Relaxed point defects in Ba2AlNbO6 (R-3m)

Each is one defect in a periodic cell, named by the atoms that it adds and removes. Nearby atoms may have rearranged, and its site needn't be the most stable one. Unless it was free, the lattice is the bulk crystal's, which may come from another functional.

One interstitial Co atom (Al6Ba12CoNb6O36, charge +3, atomic moments summing to 3.8 μB), loosely relaxed in r2SCAN:
61
Lattice="-2.8785 -1.6619 -9.3672 -8.6355 -4.9857 0 -8.6355 4.9857 0" pbc="T T T"
Al -11.491 -6.615 -9.279
Ba -8.623 -4.96 -8.487
O -10.004 -2.477 -8.272
O -7.24 -2.471 -8.335
O -15.799 -2.41 -8.272
O -12.989 -2.443 -8.286
O -4.246 -2.432 -8.265
O -14.411 -0.02 -8.336
O -8.627 -0.026 -8.286
O -11.467 -5.014 -8.231
O -10.092 2.577 -8.231
Ba -11.502 0.023 -7.934
Ba -5.748 0.027 -7.934
Nb -11.549 -3.266 -7.363
Nb -5.715 -3.281 -7.433
Nb -8.62 1.632 -7.363
O -12.705 -4.073 -5.88
O -7.132 -4.099 -5.909
O -11.427 -1.879 -5.879
O -5.846 -1.879 -5.94
O -13.201 0.892 -5.94
O -9.897 1.036 -5.88
O -7.359 1.044 -5.878
Co -8.633 -4.963 -5.793
O -10.13 -4.094 -5.79
O -17.262 -1.708 -5.792
Ba -14.323 -1.689 -5.612
Ba -2.94 -1.678 -5.617
Ba -8.641 -1.558 -5.612
Al -5.772 -3.314 -4.757
Al -11.516 -3.305 -4.626
Al -8.637 1.68 -4.626
Ba -11.499 0.006 -3.682
Ba -5.76 0.039 -3.683
O -7.076 -2.594 -3.553
O -4.482 -2.569 -3.569
O -14.435 0.182 -3.553
O -12.8 -2.558 -3.474
O -8.633 0.194 -3.475
O -10.224 -2.581 -3.444
O -2.866 0.194 -3.449
O -9.917 2.437 -3.449
O -7.364 2.436 -3.444
Ba -8.694 -5.001 -3.091
Nb -5.761 -3.308 -2.2
Nb -11.533 -3.296 -2.005
Nb -8.637 1.659 -2.005
Ba -14.383 -1.652 -1.454
Ba -2.912 -1.662 -1.479
Ba -8.639 -1.63 -1.454
O -5.768 -1.589 -1.18
O -12.912 0.814 -1.18
O -7.237 -4.16 -1.093
O -11.529 -1.591 -1.053
O -10.127 0.805 -1.078
O -7.158 0.811 -1.054
O -4.383 0.827 -1.078
O -10.053 -4.145 -0.988
O -8.632 3.366 -0.987
Al -11.53 0.025 -0.034
Al -5.759 0.001 -0.034

One interstitial Co atom (Al6Ba12CoNb6O36, charge +1), loosely relaxed in r2SCAN:
61
Lattice="-2.8785 -1.6619 -9.3672 -8.6355 -4.9857 0 -8.6355 4.9857 0" pbc="T T T"
O -11.535 -4.984 -8.306
O -15.81 -2.374 -8.328
O -13.039 -2.426 -8.269
O -10.058 -2.415 -8.264
O -4.237 -2.427 -8.259
O -14.367 0.002 -8.286
O -8.647 -0.014 -8.345
O -10.107 2.605 -8.34
O -7.21 -2.412 -8.234
Ba -11.499 0.005 -7.962
Ba -5.78 0.007 -7.953
Ba -8.636 -4.69 -7.676
Nb -11.572 -3.294 -7.313
Nb -14.334 1.69 -7.296
Nb -8.64 1.661 -7.32
O -12.824 -4.055 -5.901
O -17.29 -1.828 -5.898
O -11.526 -1.815 -5.879
O -13.078 0.939 -5.873
O -9.938 0.935 -5.935
O -7.354 0.93 -5.936
O -10.263 -4.042 -5.848
O -7.003 -4.041 -5.831
O -5.732 -1.817 -5.84
Ba -14.398 -1.642 -5.674
Ba -8.642 -1.636 -5.615
Ba -2.872 -1.637 -5.64
Al -11.517 -3.319 -4.684
Al -14.373 1.664 -4.663
Al -8.658 1.667 -4.705
Ba -5.752 -0.02 -3.755
Ba -17.269 -0.012 -3.698
Ba -11.528 -0.019 -3.727
O -12.772 -2.597 -3.52
O -10.21 -2.585 -3.468
O -14.378 0.171 -3.473
O -8.665 0.163 -3.528
O -2.871 0.162 -3.49
O -9.954 2.391 -3.494
O -7.393 2.385 -3.537
O -7.042 -2.585 -3.432
O -13.094 2.396 -3.433
Nb -11.464 -3.346 -2.056
Nb -5.757 -3.319 -2.051
Nb -8.697 1.639 -2.07
Ba -14.397 -1.95 -1.688
Ba -8.621 -1.658 -1.414
Ba -2.896 -1.659 -1.41
O -9.995 -4.214 -1.1
O -11.498 -1.656 -1.063
O -10.161 0.772 -1.11
O -7.185 0.755 -1.136
O -4.338 0.759 -1.104
O -8.667 3.331 -1.083
O -5.75 -1.643 -1.023
O -15.858 0.72 -1.042
O -12.926 0.726 -1.03
Co -14.395 0.001 -0.003
Al -11.484 0.002 -0.003
Al -5.759 0.003 0
Al -0.036 0.004 0

One interstitial Co atom (Al6Ba12CoNb6O36, charge -1), loosely relaxed in r2SCAN:
61
Lattice="-2.8785 -1.6619 -9.3672 -8.6355 -4.9857 0 -8.6355 4.9857 0" pbc="T T T"
Al -20.122 -1.65 -9.361
Al -8.67 -1.546 -9.355
Co -7.28 -3.79 -9.234
O -14.558 -0.047 -8.481
O -11.571 -4.98 -8.28
O -15.831 -2.492 -8.325
O -10.109 -2.394 -8.303
O -4.313 -2.444 -8.324
O -8.742 0.025 -8.35
O -13.058 -2.374 -8.196
O -10.191 2.535 -8.195
O -7.371 -2.206 -8.147
Ba -5.741 -0.001 -7.918
Ba -11.585 0.068 -7.935
Ba -8.85 -5.105 -7.712
Nb -5.853 -3.301 -7.345
Nb -11.557 -3.246 -7.31
Nb -8.641 1.649 -7.324
O -12.823 -4.027 -5.86
O -10.253 -4.026 -5.866
O -7.079 -4.041 -5.878
O -11.517 -1.808 -5.863
O -13.137 0.881 -5.923
O -9.913 0.905 -5.881
O -7.346 0.885 -5.924
O -17.235 -1.859 -5.843
O -5.729 -1.829 -5.839
Ba -2.92 -1.682 -5.65
Ba -8.618 -1.662 -5.614
Ba -14.386 -1.632 -5.63
Al -11.499 -3.315 -4.671
Al -8.599 1.641 -4.696
Al -14.378 1.659 -4.644
Ba -17.165 0.036 -3.681
Ba -11.491 -0.004 -3.741
Ba -5.71 -0.035 -3.706
O -10.186 -2.569 -3.487
O -14.372 0.172 -3.502
O -8.575 0.152 -3.499
O -2.851 0.185 -3.517
O -13.028 2.396 -3.453
O -9.853 2.375 -3.514
O -7.283 2.371 -3.517
O -12.746 -2.557 -3.445
O -6.965 -2.556 -3.423
Nb -8.561 1.623 -2.068
Nb -11.458 -3.308 -2.034
Nb -14.184 1.673 -1.92
Ba -11.24 3.405 -1.625
Ba -14.36 -1.643 -1.466
Ba -8.517 -1.712 -1.446
O -12.719 0.409 -1.367
O -9.906 -4.203 -1.165
O -10.001 0.774 -1.072
O -7.076 0.806 -1.14
O -8.538 3.36 -1.096
O -11.329 -1.709 -0.98
O -5.719 -1.486 -1.039
O -15.74 0.822 -0.987
O -4.294 0.852 -1.048
Al -11.507 -0.026 -0.051

One interstitial Co atom (Al6Ba12CoNb6O36, charge +2, atomic moments summing to 2.9 μB), loosely relaxed in r2SCAN:
61
Lattice="-2.8785 -1.6619 -9.3672 -8.6355 -4.9857 0 -8.6355 4.9857 0" pbc="T T T"
Al -11.504 -6.623 -9.294
Ba -8.633 -4.966 -8.424
O -11.485 -5.017 -8.259
O -10.009 -2.477 -8.277
O -7.237 -2.467 -8.327
O -15.802 -2.415 -8.279
O -12.991 -2.449 -8.274
O -4.253 -2.436 -8.271
O -14.407 -0.019 -8.329
O -8.633 -0.026 -8.273
O -10.104 2.562 -8.259
Ba -11.504 0.011 -7.924
Ba -5.758 0.033 -7.924
Nb -5.721 -3.284 -7.409
Nb -11.532 -3.289 -7.339
Nb -8.63 1.658 -7.34
O -12.75 -4.064 -5.879
O -7.071 -4.063 -5.901
O -11.439 -1.867 -5.876
O -5.816 -1.853 -5.932
O -13.163 0.908 -5.932
O -9.911 0.993 -5.879
O -7.353 1.027 -5.876
Co -8.587 -4.939 -5.794
O -10.207 -4.113 -5.825
O -17.317 -1.767 -5.826
Ba -14.335 -1.68 -5.623
Ba -2.919 -1.664 -5.627
Ba -8.641 -1.569 -5.622
Al -5.756 -3.304 -4.752
Al -11.497 -3.326 -4.646
Al -8.645 1.707 -4.645
Ba -11.5 0.003 -3.707
Ba -5.762 0.04 -3.706
O -4.471 -2.562 -3.555
O -12.794 -2.561 -3.477
O -7.061 -2.577 -3.539
O -14.414 0.187 -3.539
O -8.632 0.199 -3.477
O -10.218 -2.585 -3.443
O -2.879 0.188 -3.437
O -9.927 2.428 -3.438
O -7.365 2.444 -3.443
Ba -8.691 -5 -3.164
Nb -5.753 -3.303 -2.191
Nb -11.538 -3.295 -2.015
Nb -8.638 1.655 -2.015
Ba -2.907 -1.659 -1.463
Ba -14.379 -1.659 -1.44
Ba -8.642 -1.624 -1.44
O -5.762 -1.588 -1.163
O -12.908 0.818 -1.163
O -7.24 -4.162 -1.102
O -11.526 -1.589 -1.056
O -10.123 0.8 -1.072
O -7.155 0.813 -1.056
O -4.384 0.833 -1.07
O -10.053 -4.152 -1.007
O -8.639 3.37 -1.007
Al -11.519 0.019 -0.02
Al -5.76 0.015 -0.019

One interstitial Co atom (Al6Ba12CoNb6O36, charge +4, atomic moments summing to 3 μB), loosely relaxed in r2SCAN:
61
Lattice="-2.8785 -1.6619 -9.3672 -8.6355 -4.9857 0 -8.6355 4.9857 0" pbc="T T T"
Al -11.484 -6.612 -9.276
Ba -8.611 -4.962 -8.476
O -10.006 -2.479 -8.273
O -7.242 -2.47 -8.333
O -15.795 -2.418 -8.28
O -12.988 -2.447 -8.291
O -4.25 -2.429 -8.269
O -14.409 -0.023 -8.334
O -8.63 -0.027 -8.287
O -11.468 -5.013 -8.233
O -10.091 2.579 -8.233
Ba -11.505 0.02 -7.919
Ba -5.753 0.029 -7.906
Nb -11.55 -3.267 -7.368
Nb -5.714 -3.28 -7.433
Nb -8.621 1.632 -7.367
O -12.716 -4.069 -5.874
O -7.137 -4.104 -5.911
O -11.432 -1.88 -5.868
O -5.85 -1.879 -5.932
O -13.202 0.903 -5.933
O -9.901 1.044 -5.878
O -7.365 1.039 -5.871
Co -8.649 -4.953 -5.799
O -10.151 -4.086 -5.771
O -17.242 -1.703 -5.792
Ba -14.332 -1.685 -5.636
Ba -2.94 -1.679 -5.641
Ba -8.641 -1.56 -5.643
Al -5.769 -3.308 -4.746
Al -11.535 -3.3 -4.634
Al -8.642 1.67 -4.627
Ba -11.519 0.033 -3.699
Ba -5.775 0.028 -3.695
O -7.081 -2.598 -3.551
O -4.476 -2.562 -3.571
O -14.44 0.183 -3.554
O -12.784 -2.561 -3.466
O -10.22 -2.614 -3.456
O -8.634 0.187 -3.475
O -2.845 0.21 -3.454
O -9.911 2.429 -3.447
O -7.37 2.426 -3.447
Ba -17.285 -0.017 -3.094
Nb -5.753 -3.298 -2.197
Nb -11.541 -3.301 -1.969
Nb -8.645 1.658 -1.985
Ba -2.906 -1.663 -1.473
Ba -14.376 -1.658 -1.444
Ba -8.633 -1.621 -1.444
O -5.768 -1.591 -1.179
O -12.913 0.814 -1.184
O -7.23 -4.157 -1.091
O -11.522 -1.593 -1.065
O -10.127 0.802 -1.08
O -7.16 0.81 -1.059
O -4.381 0.826 -1.077
O -10.046 -4.144 -1.003
O -8.627 3.368 -0.994
Al -11.529 0.025 -0.036
Al -5.763 -0.001 -0.033

One interstitial Co atom (Al14Ba28CoNb14O84, atomic moments summing to 1 μB), relaxed in r2SCAN:
141
Lattice="-2.8785 -8.3095 9.3672 -8.6355 -1.6619 -9.3672 5.757 -6.6476 -9.3672" pbc="T T T"
Al -2.877 -8.308 -18.731
Ba -2.873 -8.268 -14.981
Ba -2.866 -11.637 -13.06
Ba -5.762 -6.648 -13.073
Ba 0.01 -6.64 -13.077
O -2.874 -6.472 -12.854
O -4.448 -9.233 -12.844
O -1.279 -9.21 -12.837
Nb -5.705 -10 -11.419
Nb -0.005 -9.964 -11.408
Nb -2.87 -4.974 -11.421
Ba -2.864 -8.296 -10.797
O -2.878 -13.26 -10.453
O -4.247 -10.859 -10.458
O -1.488 -10.836 -10.452
O -7.06 -5.879 -10.452
O -1.385 -5.838 -10.456
O 1.396 -5.846 -10.45
O -5.719 -8.296 -10.448
O 0.002 -8.256 -10.436
O -4.332 -5.851 -10.45
Al -2.873 -11.645 -9.365
Al -5.697 -6.648 -9.369
Al -0.005 -6.636 -9.37
O -5.759 -14.991 -8.299
O -4.275 -12.435 -8.285
O -1.494 -12.443 -8.279
O -2.879 -10.025 -8.299
O -7.061 -7.411 -8.273
O -4.332 -7.445 -8.301
O -1.39 -7.445 -8.282
O 1.37 -7.422 -8.276
O 4.34 -7.412 -8.26
O -5.708 -4.997 -8.276
O 0 -5.022 -8.282
O -7.209 -2.422 -8.249
Ba -2.885 -14.948 -7.94
Ba -5.773 -9.96 -7.94
Ba -0.014 -9.984 -7.937
Ba -2.856 -4.988 -7.932
Ba 2.88 -4.97 -7.928
Ba -8.629 -4.705 -7.691
Nb -5.761 -13.285 -7.322
Nb -2.873 -8.318 -7.326
Nb 2.828 -8.282 -7.315
Nb -5.696 -3.294 -7.302
O -7.045 -14.037 -5.884
O -4.47 -14.034 -5.888
O -1.292 -14.04 -5.879
O -5.761 -11.804 -5.884
O -0.005 -11.808 -5.88
O -4.179 -9.062 -5.906
O -1.599 -9.071 -5.897
O -7.352 -9.033 -5.918
O 1.569 -9.048 -5.89
O -8.639 -6.8 -5.895
O -2.893 -6.831 -5.894
O 2.862 -6.807 -5.877
O -1.282 -4.069 -5.871
O 1.292 -4.063 -5.872
O -4.433 -4.045 -5.871
O -5.723 -1.812 -5.863
O 4.137 -9.031 -5.847
O -6.999 -4.038 -5.833
Ba -2.888 -11.64 -5.657
Ba -5.757 -6.64 -5.663
Ba -0.012 -6.644 -5.674
Al -5.758 -13.291 -4.686
Al 0.001 -13.297 -4.682
Al -8.641 -8.306 -4.713
Al -2.905 -8.329 -4.703
Al 2.878 -8.309 -4.683
Al -5.731 -3.304 -4.665
Al 0.005 -3.328 -4.654
Ba -0.005 -10.012 -3.752
Ba -5.778 -9.974 -3.739
Ba -2.878 -4.994 -3.704
O 0.003 -14.786 -3.484
O -1.287 -12.555 -3.479
O 1.288 -12.552 -3.483
O -7.043 -12.55 -3.481
O -4.466 -12.548 -3.487
O -8.639 -9.8 -3.506
O -2.913 -9.821 -3.504
O 2.895 -9.812 -3.489
O -9.928 -7.571 -3.496
O -7.354 -7.566 -3.497
O -4.203 -7.589 -3.496
O -1.638 -7.595 -3.533
O 1.62 -7.588 -3.519
O -5.743 -4.803 -3.473
O 0.004 -4.834 -3.472
O -4.456 -2.572 -3.462
O -1.284 -2.601 -3.45
O 1.291 -2.6 -3.45
Nb -8.639 -8.322 -2.068
Nb -2.94 -8.339 -2.065
Nb 0.004 -13.304 -2.046
Nb 0.001 -3.375 -2.009
Ba -0.007 -6.928 -1.676
Ba -8.648 -11.642 -1.427
Ba -2.872 -11.642 -1.427
Ba 2.877 -11.649 -1.439
Ba -5.78 -6.646 -1.435
Ba -2.862 -1.673 -1.426
O 1.489 -14.167 -1.09
O -5.758 -11.588 -1.071
O 0.001 -11.599 -1.069
O -10.124 -9.18 -1.097
O -7.16 -9.177 -1.093
O -4.393 -9.194 -1.093
O -1.427 -9.21 -1.118
O 1.417 -9.207 -1.107
O -2.928 -6.637 -1.091
O -4.302 -4.189 -1.066
O -1.575 -4.222 -1.094
O 0.003 -1.646 -1.034
Al -5.757 -9.972 0
Al -0.001 -9.973 -0.003
Al -2.939 -4.986 0.001
Co 0 -4.986 0
O -0.003 -8.325 1.035
O -4.354 -10.766 1.093
O -1.391 -10.762 1.096
O 1.389 -10.762 1.09
O -7.122 -10.749 1.093
O -5.757 -8.355 1.071
O -4.304 -5.782 1.082
O -1.576 -5.755 1.085
O -2.916 -3.337 1.081
Ba -2.866 -8.3 1.427
Nb -0.002 -6.596 2.009
Nb -2.875 -11.621 2.068
Nb -5.766 -6.659 2.054
O -1.291 -7.372 3.45
O -2.876 -10.143 3.505
O -4.471 -7.392 3.481
Ba -5.737 -9.969 3.739
Ba -0.005 -9.957 3.71
Ba -2.874 -4.985 3.706
Ba -2.874 -8.324 5.657
